Relaxed structures from a DFT study of gaseous AsI2; name: arsenic diiodide

They can include metastable forms and fragments. An ion may have rearranged or come apart. Learned potentials proposed many of the starting structures.

The neutral form of AsI2 (1 As and 2 I atoms, doublet), relaxed in ωB97X-D3(BJ):
3
pbc="F F F"
As 0.328 0.836 -0.559
I 1.62 -1.12 0.275
I -1.948 0.284 0.284

The cation of AsI2 (1 As and 2 I atoms, charge +1, singlet), relaxed in ωB97X-D3(BJ):
3
pbc="F F F"
As 0.298 0.763 -0.545
I 1.616 -1.076 0.267
I -1.914 0.313 0.279

The anion of AsI2 (1 As and 2 I atoms, charge -1, singlet), relaxed in ωB97X-D3(BJ):
3
pbc="F F F"
As 0.363 0.88 -0.599
I 1.635 -1.163 0.336
I -1.998 0.283 0.263
